Relaxed structures from a DFT study of a Si dangling bond (backed by three Si) near the interface of HfO2 on Si(001)

They can include metastable forms and reference structures, such as a clean host or a free molecule. Learned potentials proposed many of the starting structures, and made any amorphous part.

A periodic cell (H3Hf39O90Si104, charge +1), relaxed in HSE06:
236
Lattice="10.8885 0 0 0 10.8885 0 -0.3885 -0.5417 31.6355" pbc="T T T"
O 1.351 9.365 0.186
O 1.198 4.146 0.305
Si 7.649 8.397 0.399
Si 0.176 10.488 0.409
Si 5.38 10.724 0.446
Si 2.416 3.079 0.558
Si 5.845 4.975 0.739
Si -0.009 5.192 0.661
Si 2.406 8.232 0.711
Si 7.46 3.188 0.769
Si 1.246 1.322 1.691
Si 9.341 9.488 1.705
Si 6.549 1.345 1.866
Si 9.317 4.038 1.943
Si 3.988 4.112 1.94
Si 6.707 6.804 1.903
Si 3.944 9.515 1.894
Si 1.149 6.753 1.978
Si 8.031 -0.011 3.121
Si 2.564 0.026 3.185
Si 10.74 2.611 3.154
Si 5.296 8.133 3.235
Si 10.639 8.159 3.209
Si 5.228 2.667 3.294
Si 2.599 5.453 3.279
Si 8.062 5.483 3.302
Si 9.369 1.313 4.548
Si 1.204 4.024 4.534
Si 1.171 9.53 4.523
Si 6.681 9.523 4.531
Si 3.885 1.324 4.636
Si 6.641 4.073 4.576
Si 3.925 6.816 4.628
Si 9.394 6.813 4.662
Si 5.306 -0.034 5.918
Si 10.713 -0.031 5.923
Si 8.018 2.698 5.906
Si 10.771 5.406 5.929
Si 2.534 8.18 5.924
Si 7.999 8.177 5.947
Si 2.536 2.704 5.955
Si 5.281 5.425 5.95
Si 1.173 1.339 7.286
Si 6.655 1.338 7.284
Si 3.914 4.063 7.308
Si 9.379 4.059 7.267
Si 1.218 6.78 7.301
Si 6.643 6.804 7.286
Si 3.926 9.516 7.277
Si 9.365 9.511 7.311
Si 2.563 -0.006 8.617
Si 5.288 2.695 8.647
Si 10.722 2.705 8.642
Si 8.02 5.436 8.607
Si 5.27 8.145 8.639
Si 10.726 8.134 8.649
Si 8.004 -0.019 8.667
Si 2.57 5.426 8.678
Si 3.902 1.341 10.004
Si 9.374 1.354 10.007
Si 1.191 4.051 10.021
Si 6.667 4.085 9.966
Si 3.948 6.784 10.025
Si 9.37 6.761 10.005
Si 1.224 9.508 9.971
Si 6.621 9.498 10.013
Si -0.114 -0.006 11.324
Si 8.024 2.753 11.33
Si 7.974 8.095 11.345
Si 2.573 8.159 11.344
Si 5.242 -0.026 11.363
Si 2.554 2.7 11.393
Si 5.317 5.412 11.366
Si 10.722 5.406 11.384
Si 6.58 1.446 12.612
Si 9.364 9.514 12.583
Si 3.948 4.067 12.727
Si 1.227 6.79 12.689
Si 1.207 1.328 12.771
Si 9.37 4.055 12.777
Si 6.659 6.728 12.778
Si 3.893 9.492 12.758
Si 7.984 0.057 13.793
Si 10.687 8.136 13.953
Si -0.126 2.711 14.14
Si 5.276 2.71 14.12
Si 2.593 5.448 14.1
Si 5.262 8.106 14.081
Si 2.574 -0.015 14.16
Si 8.008 5.361 14.191
Si 6.701 9.593 15.138
Si 9.262 1.297 15.282
Si 9.468 6.756 15.412
Si 1.156 9.445 15.409
Si 3.986 1.302 15.538
Si 1.306 4.052 15.501
Si 6.625 3.999 15.592
Si 4.061 6.708 15.594
Si 1.997 7.46 16.274
Si 8.102 8.327 16.435
Si 10.317 10.57 16.565
Si 5.556 -0.024 16.732
Si 0.299 5.783 16.714
Si 7.707 2.264 16.769
Si 2.913 2.931 16.864
Si 5.175 5.144 17.102
O 9.18 9.459 17.186
O 6.65 1.092 17.291
O 6.947 7.653 17.308
O 4.02 4.005 17.509
O 4.98 9.9 17.932
O 10.576 0.4 18.009
H 8.398 2.808 17.961
O 2.319 2.284 18.227
O 0.014 5.45 18.248
O 5.723 5.734 18.512
Hf 5.954 7.992 19.037
Hf 9.217 10.219 19.312
O 7.712 8.961 19.389
Hf 0.994 1.391 19.459
O 3.852 7.883 19.502
O 1.663 10.278 19.504
Hf 3.665 10.001 19.697
O 10.567 2.83 19.762
O 8.575 6.121 19.846
O 8.081 0.884 19.886
O 4.338 1.054 19.933
O 5.978 3.001 20.05
Hf 10.112 4.841 19.989
Hf 3.954 3.158 20.261
O 10.098 8.736 20.304
O 2.486 4.549 20.491
Hf 6.833 4.931 20.471
O 5.48 9.692 20.589
O 8.514 3.761 20.683
O 6.511 7.1 20.719
O 10.488 0.367 20.763
Hf 6.246 0.859 20.786
O 2.094 1.97 21.051
O 4.815 5.047 21.062
Hf 3.321 6.606 21.123
Hf 8.37 7.833 21.165
Hf 9.205 1.986 21.392
O 0.346 5.269 21.549
Hf 0.847 9.569 21.473
O 1.512 7.637 21.568
O 2.93 10.066 21.61
O 7.606 9.887 21.873
O 7.306 1.906 22.197
O 4.041 2.872 22.265
Hf 1.661 3.808 22.299
O 4.411 7.674 22.288
O 9.139 6.352 22.412
O -0.218 2.812 22.547
O 6.9 4.932 22.508
O 5.225 0.436 22.632
Hf 3.178 0.843 22.753
O 10.19 8.739 22.847
Hf 5.691 9.101 22.761
O 3.035 5.447 22.928
Hf 0.158 6.767 23.005
O 1.089 -0.238 23.246
Hf 5.011 4.539 23.24
O 7.417 7.959 23.227
O 9.246 0.751 23.378
O 2.034 2.253 23.675
Hf 8.613 9.752 23.711
Hf 7.845 6.006 24.027
Hf 0.209 1.476 24.09
Hf 6.762 1.486 24.114
O 0.869 5.044 24.061
O 1.631 7.732 24.341
O 5.954 3.241 24.42
O 6.68 10.352 24.417
O 3.307 -0.27 24.491
O 5.745 5.995 24.516
O 9.935 6.648 24.837
O 4.98 8.582 24.751
Hf 2.614 6.002 24.953
O 3.669 4.258 25.083
O 8.553 4.418 25.223
Hf 1.66 9.575 25.275
O 0.254 2.856 25.541
O 5.124 1.321 25.6
O 8.87 9.61 25.696
O 0.737 0.401 25.787
O 7.991 1.514 25.756
Hf 10.523 4.8 25.775
O 7.662 7.049 25.837
Hf 4.786 10.261 25.902
Hf 5.689 7.251 26.111
Hf 4.398 3.004 26.392
O 1.418 5.668 26.548
O 3.667 6.833 26.489
Hf 9.423 7.77 26.572
O 0.354 8.713 26.731
O 3.06 9.489 26.787
Hf 7.817 3.286 26.868
O 5.955 4.177 26.907
O 6.23 9.183 27.047
Hf 8.034 -0.14 27.313
O 2.532 2.695 27.341
Hf 0.503 1.825 27.362
O 9.797 3.388 27.362
O 9.907 5.99 27.512
O 4.515 0.303 27.949
O 9.841 0.494 27.861
O 7.124 1.689 28.022
Hf 2.351 6.659 28.124
O 6.13 6.725 28.123
O 8.918 8.904 28.209
O 1.45 0.215 28.549
O 7.84 4.316 28.745
O 3.695 5.278 28.681
Hf -0.054 9.723 28.697
O 4.753 2.938 28.773
Hf 3.136 9.925 28.809
Hf 5.867 4.876 28.895
Hf 10.114 4.625 29.028
O 1.657 8.457 28.992
O 0.554 2.975 29.086
O 6.954 -0.456 29.178
Hf 2.528 3.612 29.162
O 1.224 5.359 29.184
Hf 6.372 8.474 29.185
Hf 5.658 1.152 29.276
O 4.393 8.447 29.256
O 7.493 7.375 30.51
O 10.236 10.241 30.526
O 4.464 -0.019 30.665
O 2.782 2.44 30.762
O 5.384 4.845 30.814
H 7.287 2.303 30.928
O 9.796 5.112 30.921
H 2.669 7.013 31.193
O 6.105 9.034 31.609

A periodic cell (H3Hf39O90Si104, net moment 1 μB), relaxed in HSE06:
236
Lattice="10.8885 0 0 0 10.8885 0 -0.3885 -0.5417 31.6355" pbc="T T T"
O 1.357 9.362 0.183
O 1.2 4.145 0.307
Si 7.652 8.399 0.4
Si 0.18 10.483 0.407
Si 5.393 10.734 0.456
Si 2.416 3.076 0.56
Si 5.849 4.973 0.739
Si -0.008 5.191 0.662
Si 2.414 8.232 0.714
Si 7.465 3.187 0.774
Si 1.247 1.318 1.693
Si 9.347 9.484 1.707
Si 6.56 1.346 1.881
Si 9.322 4.037 1.949
Si 3.992 4.106 1.939
Si 6.71 6.803 1.905
Si 3.951 9.517 1.896
Si 1.154 6.752 1.978
Si 8.039 -0.015 3.13
Si 2.567 0.024 3.19
Si 10.744 2.609 3.16
Si 5.299 8.132 3.24
Si 10.644 8.156 3.213
Si 5.232 2.666 3.303
Si 2.603 5.447 3.279
Si 8.065 5.483 3.308
Si 1.211 4.02 4.54
Si 1.174 9.527 4.53
Si 6.686 9.519 4.539
Si 3.889 1.322 4.643
Si 9.375 1.309 4.557
Si 6.645 4.072 4.585
Si 3.929 6.81 4.631
Si 9.399 6.811 4.668
Si 5.309 -0.039 5.926
Si 10.718 -0.034 5.934
Si 8.021 2.694 5.914
Si 10.776 5.403 5.935
Si 2.535 8.172 5.927
Si 2.541 2.701 5.965
Si 5.285 5.422 5.96
Si 8.004 8.174 5.957
Si 1.18 1.335 7.297
Si 6.657 1.334 7.294
Si 3.919 4.06 7.32
Si 9.386 4.054 7.273
Si 1.221 6.777 7.312
Si 6.649 6.799 7.297
Si 3.928 9.503 7.279
Si 9.369 9.509 7.324
Si 2.567 -0.021 8.621
Si 8.03 5.431 8.615
Si 5.272 8.138 8.649
Si 8.006 -0.021 8.68
Si 5.292 2.689 8.66
Si 10.727 2.704 8.653
Si 2.574 5.423 8.692
Si 10.728 8.132 8.665
Si 3.902 1.323 10.006
Si 9.379 1.354 10.018
Si 1.195 4.048 10.038
Si 6.675 4.085 9.975
Si 3.951 6.78 10.042
Si 9.372 6.756 10.022
Si 1.228 9.505 9.989
Si 6.619 9.493 10.023
Si -0.115 -0.007 11.339
Si 8.033 2.755 11.343
Si 5.24 -0.035 11.376
Si 2.557 2.674 11.39
Si 5.321 5.398 11.377
Si 10.738 5.415 11.407
Si 7.966 8.089 11.358
Si 2.575 8.154 11.365
Si 6.594 1.43 12.616
Si 9.375 9.492 12.59
Si 3.949 4.031 12.718
Si 1.257 6.776 12.728
Si 1.208 1.325 12.793
Si 9.381 4.062 12.791
Si 6.648 6.727 12.8
Si 3.894 9.487 12.784
Si 7.998 0.044 13.793
Si -0.172 8.151 13.973
Si 5.285 2.697 14.119
Si 2.655 5.415 14.089
Si 5.239 8.084 14.123
Si 2.558 -0.03 14.19
Si -0.112 2.729 14.164
Si 8.018 5.373 14.204
Si 6.692 9.596 15.138
Si 9.253 1.314 15.282
Si 9.488 6.772 15.417
Si 3.976 1.31 15.549
Si 1.323 4.099 15.512
Si 1.152 9.421 15.451
Si 6.609 4.02 15.591
Si 3.954 6.716 15.611
Si 8.116 8.345 16.423
Si 2.022 7.592 16.614
Si 10.331 10.598 16.552
Si 5.557 -0.013 16.732
Si 0.355 5.871 16.726
Si 7.693 2.285 16.759
Si 2.917 2.961 16.877
Si 5.153 5.195 17.086
O 9.181 9.486 17.189
O 6.647 1.105 17.297
O 6.976 7.668 17.317
O 4.035 4.018 17.543
O 4.998 9.907 17.949
O 10.573 0.43 18.011
H 8.391 2.823 17.951
O -0.024 5.413 18.223
O 2.347 2.319 18.266
O 5.732 5.755 18.511
Hf 5.959 8.002 19.017
Hf 9.215 10.229 19.295
Hf 0.986 1.399 19.444
O 7.705 8.978 19.401
O 3.865 7.893 19.526
O 1.657 10.295 19.516
Hf 3.66 9.999 19.687
O 10.563 2.836 19.779
O 8.072 0.888 19.885
O 4.319 1.06 19.939
O 8.568 6.142 19.852
O 5.958 3.009 20.043
Hf 10.103 4.852 19.963
Hf 3.929 3.167 20.21
O 10.092 8.749 20.3
Hf 6.816 4.951 20.442
O 2.47 4.561 20.483
O 8.493 3.771 20.646
O 5.467 9.716 20.605
O 6.502 7.12 20.72
O 10.479 0.378 20.763
Hf 6.233 0.884 20.776
O 4.8 5.06 21.042
O 2.076 1.976 21.052
Hf 3.315 6.616 21.113
Hf 8.363 7.844 21.158
Hf 9.197 2.005 21.371
O 0.331 5.275 21.54
Hf 0.838 9.579 21.463
O 1.5 7.646 21.567
O 2.924 10.075 21.611
O 7.591 9.896 21.886
O 7.302 1.926 22.186
O 4.022 2.889 22.239
Hf 1.65 3.811 22.28
O 4.4 7.674 22.295
O 9.126 6.358 22.416
O -0.234 2.82 22.55
O 6.885 4.945 22.49
O 5.224 0.465 22.635
Hf 3.178 0.865 22.729
Hf 5.68 9.108 22.745
O 10.172 8.742 22.843
O 3.024 5.449 22.921
Hf 0.146 6.77 22.993
Hf 5 4.54 23.214
O 7.401 7.963 23.232
O 1.07 -0.244 23.253
O 9.225 0.759 23.388
O 2.025 2.256 23.667
Hf 8.601 9.755 23.706
Hf 7.827 6.01 24.015
Hf 0.199 1.479 24.08
Hf 6.758 1.492 24.095
O 0.858 5.049 24.055
O 1.622 7.734 24.338
O 5.947 3.244 24.399
O 6.658 10.359 24.424
O 3.301 -0.259 24.479
O 5.727 5.993 24.511
O 4.966 8.581 24.748
O 9.925 6.651 24.835
Hf 2.604 6.001 24.939
O 3.655 4.255 25.076
O 8.54 4.42 25.216
Hf 1.654 9.585 25.251
O 0.241 2.858 25.536
O 5.118 1.333 25.597
O 8.851 9.611 25.696
O 0.73 0.407 25.784
O 7.976 1.517 25.758
Hf 10.509 4.803 25.764
O 7.648 7.044 25.838
Hf 4.787 10.268 25.882
Hf 5.674 7.252 26.102
Hf 4.382 3.007 26.385
O 1.406 5.661 26.538
O 3.654 6.827 26.486
Hf 9.411 7.773 26.562
O 0.341 8.721 26.719
O 3.057 9.488 26.771
Hf 7.804 3.287 26.859
O 5.941 4.176 26.902
O 6.22 9.185 27.044
Hf 8.02 -0.135 27.307
O 2.518 2.695 27.339
Hf 0.49 1.826 27.353
O 9.783 3.388 27.356
O 9.898 5.992 27.508
O 4.506 0.308 27.941
O 9.832 0.493 27.857
O 7.12 1.696 28.028
Hf 2.329 6.648 28.11
O 6.109 6.727 28.122
O 8.908 8.902 28.206
O 1.441 0.213 28.543
O 7.828 4.323 28.74
O 3.678 5.277 28.683
Hf -0.065 9.721 28.685
O 4.739 2.94 28.772
Hf 3.125 9.919 28.777
Hf 5.852 4.876 28.89
Hf 10.097 4.623 29.022
O 1.65 8.449 28.975
O 0.539 2.971 29.083
O 6.949 -0.452 29.173
Hf 2.512 3.608 29.161
O 1.207 5.353 29.179
Hf 6.371 8.478 29.179
Hf 5.646 1.154 29.273
O 4.397 8.472 29.273
O 7.491 7.379 30.509
O 10.238 10.231 30.523
O 4.486 0.008 30.684
O 2.772 2.436 30.758
O 5.385 4.843 30.813
H 7.294 2.299 30.935
O 9.792 5.103 30.92
H 2.677 7.014 31.195
O 6.114 9.041 31.618

A periodic cell (H3Hf39O90Si104, charge -1), relaxed in HSE06:
236
Lattice="10.8885 0 0 0 10.8885 0 -0.3885 -0.5417 31.6355" pbc="T T T"
O 6.571 9.628 0.044
O 1.405 9.382 0.168
O 1.231 4.16 0.309
Si 7.685 8.413 0.413
Si 0.208 10.48 0.402
Si 5.494 10.795 0.535
Si 2.429 3.07 0.57
Si 5.885 4.965 0.74
Si 0.014 5.2 0.658
Si 2.464 8.258 0.713
Si 7.513 3.191 0.801
Si 1.262 1.32 1.703
Si 9.389 9.482 1.722
Si 4.025 4.098 1.938
Si 6.734 6.807 1.904
Si 3.997 9.548 1.901
Si 6.638 1.374 1.967
Si 9.358 4.054 1.972
Si 1.193 6.768 1.966
Si 2.594 0.032 3.199
Si 8.101 -0.016 3.173
Si 10.772 2.616 3.178
Si 5.328 8.142 3.245
Si 10.685 8.158 3.223
Si 5.263 2.684 3.336
Si 2.635 5.452 3.272
Si 8.089 5.497 3.321
Si 1.244 4.031 4.548
Si 1.205 9.534 4.543
Si 9.42 1.317 4.591
Si 6.672 4.091 4.609
Si 3.956 6.816 4.633
Si 6.718 9.521 4.554
Si 3.913 1.331 4.658
Si 9.427 6.822 4.678
Si 5.333 -0.035 5.937
Si 8.045 2.7 5.931
Si 10.801 5.409 5.944
Si 2.561 8.174 5.935
Si 10.757 -0.029 5.96
Si 2.567 2.711 5.98
Si 5.309 5.437 5.979
Si 8.033 8.18 5.974
Si 1.21 1.344 7.319
Si 6.678 1.34 7.308
Si 3.943 4.07 7.337
Si 9.41 4.062 7.285
Si 1.243 6.784 7.324
Si 6.674 6.81 7.315
Si 3.95 9.506 7.288
Si 9.394 9.517 7.342
Si 2.592 -0.019 8.636
Si 8.053 5.436 8.629
Si 8.024 -0.015 8.696
Si 5.313 2.694 8.677
Si 10.748 2.712 8.667
Si 2.593 5.43 8.708
Si 5.289 8.145 8.662
Si 10.749 8.137 8.682
Si 3.92 1.326 10.022
Si 9.396 1.363 10.031
Si 6.695 4.093 9.99
Si 9.389 6.763 10.039
Si 1.248 9.512 10.006
Si 6.63 9.5 10.035
Si 1.213 4.054 10.053
Si 3.97 6.787 10.059
Si -0.101 0.003 11.352
Si 5.25 -0.035 11.394
Si 2.572 2.675 11.404
Si 8.051 2.762 11.36
Si -0.131 5.423 11.422
Si 5.338 5.4 11.393
Si 7.969 8.092 11.368
Si 2.592 8.158 11.383
Si 6.605 1.436 12.625
Si 9.381 9.495 12.586
Si 3.957 4.037 12.729
Si 1.272 6.781 12.747
Si 1.222 1.331 12.814
Si 9.399 4.071 12.808
Si 6.653 6.735 12.823
Si 3.906 9.49 12.809
Si 8.009 0.047 13.794
Si -0.161 8.171 13.967
Si 5.291 2.699 14.127
Si 2.684 5.431 14.106
Si 2.543 -0.048 14.214
Si -0.088 2.75 14.186
Si 8.04 5.388 14.219
Si 5.222 8.065 14.157
Si 6.697 9.59 15.129
Si 9.27 1.317 15.28
Si 9.535 6.778 15.419
Si 1.336 4.145 15.534
Si 1.184 9.347 15.473
Si 3.975 1.306 15.555
Si 6.611 4.035 15.59
Si 3.866 6.77 15.667
Si 8.139 8.341 16.399
Si 10.367 10.584 16.519
Si 5.573 -0.015 16.726
Si 7.7 2.292 16.746
Si 0.462 5.989 16.746
Si 2.927 2.978 16.877
Si 2.103 7.751 16.94
Si 5.14 5.226 17.069
O 9.19 9.494 17.174
O 6.657 1.109 17.291
O 7.006 7.665 17.31
O 4.053 4.019 17.565
H 8.396 2.828 17.941
O 10.591 0.428 17.989
O 5.04 9.902 17.96
O -0.017 5.43 18.2
O 2.373 2.336 18.286
O 5.753 5.759 18.505
Hf 5.977 7.996 18.995
Hf 9.223 10.222 19.259
Hf 0.981 1.391 19.415
O 7.712 8.976 19.402
O 1.645 10.304 19.533
O 3.913 7.867 19.572
Hf 3.643 9.953 19.642
O 10.564 2.835 19.761
O 8.568 6.151 19.839
O 8.063 0.869 19.857
O 4.292 1.035 19.932
Hf 10.104 4.857 19.909
O 5.937 2.994 20.013
Hf 3.911 3.149 20.149
O 10.096 8.744 20.278
Hf 6.801 4.955 20.401
O 2.457 4.546 20.465
O 8.476 3.767 20.58
O 5.453 9.714 20.596
O 10.465 0.377 20.745
Hf 6.216 0.873 20.74
O 6.505 7.126 20.722
O 2.06 1.964 21.038
O 4.788 5.048 21.014
Hf 3.307 6.593 21.095
Hf 8.37 7.837 21.143
Hf 9.183 2.011 21.317
Hf 0.832 9.565 21.434
O 0.313 5.26 21.514
O 1.486 7.63 21.56
O 2.921 10.055 21.596
O 7.571 9.881 21.886
O 7.297 1.922 22.14
O 4.015 2.872 22.202
Hf 1.632 3.787 22.244
O 4.386 7.635 22.303
O 9.107 6.338 22.408
O -0.258 2.8 22.53
O 6.87 4.944 22.457
O 5.229 0.467 22.618
Hf 3.186 0.864 22.677
Hf 5.662 9.079 22.706
O 10.135 8.715 22.819
O 3.011 5.408 22.907
Hf 0.127 6.746 22.97
O 1.031 -0.292 23.247
Hf 4.996 4.508 23.179
O 7.381 7.948 23.236
O 9.184 0.747 23.396
O 2.007 2.225 23.636
Hf 8.58 9.733 23.691
Hf 0.18 1.456 24.048
Hf 6.764 1.479 24.045
O 0.833 5.023 24.032
Hf 7.795 5.994 23.993
O 5.992 3.237 24.344
O 1.606 7.696 24.324
O 3.286 -0.27 24.441
O 6.619 10.348 24.427
O 5.693 5.969 24.495
O 4.944 8.554 24.726
O 9.901 6.63 24.821
Hf 2.59 5.953 24.909
O 3.641 4.205 25.07
O 8.513 4.401 25.19
Hf 1.63 9.567 25.186
O 0.208 2.83 25.511
O 5.095 1.344 25.566
O 7.95 1.495 25.748
Hf 10.475 4.774 25.736
O 8.813 9.584 25.683
O 0.715 0.387 25.763
O 7.613 7.005 25.843
Hf 4.797 10.263 25.818
Hf 5.638 7.231 26.085
Hf 4.331 2.969 26.409
O 1.379 5.598 26.506
O 3.621 6.78 26.477
Hf 9.384 7.749 26.539
O 0.311 8.707 26.682
O 3.053 9.437 26.698
Hf 7.757 3.273 26.824
O 5.895 4.16 26.885
O 6.187 9.171 27.026
Hf 7.987 -0.137 27.277
Hf 0.448 1.802 27.327
O 2.463 2.667 27.34
O 9.742 3.36 27.33
O 9.881 5.968 27.491
O 9.805 0.459 27.843
O 4.465 0.305 27.915
O 7.106 1.7 28.016
Hf 2.257 6.579 28.072
O 6.034 6.729 28.132
O 8.882 8.868 28.195
O 1.411 0.177 28.514
Hf 3.075 9.869 28.646
O 4.695 2.928 28.75
O 7.794 4.328 28.711
O 3.623 5.251 28.699
Hf -0.105 9.689 28.666
Hf 5.806 4.863 28.872
O 1.626 8.392 28.916
Hf 10.035 4.588 29.005
O 6.942 -0.453 29.132
O 0.481 2.93 29.076
Hf 2.453 3.572 29.167
O 1.152 5.306 29.165
Hf 6.375 8.483 29.171
Hf 5.616 1.139 29.255
O 4.423 8.598 29.362
O 7.492 7.398 30.515
O 10.242 10.2 30.517
O 4.661 0.172 30.815
O 2.747 2.405 30.751
O 5.406 4.811 30.806
O 9.788 5.074 30.916
H 7.348 2.279 30.975
H 2.721 7.033 31.194
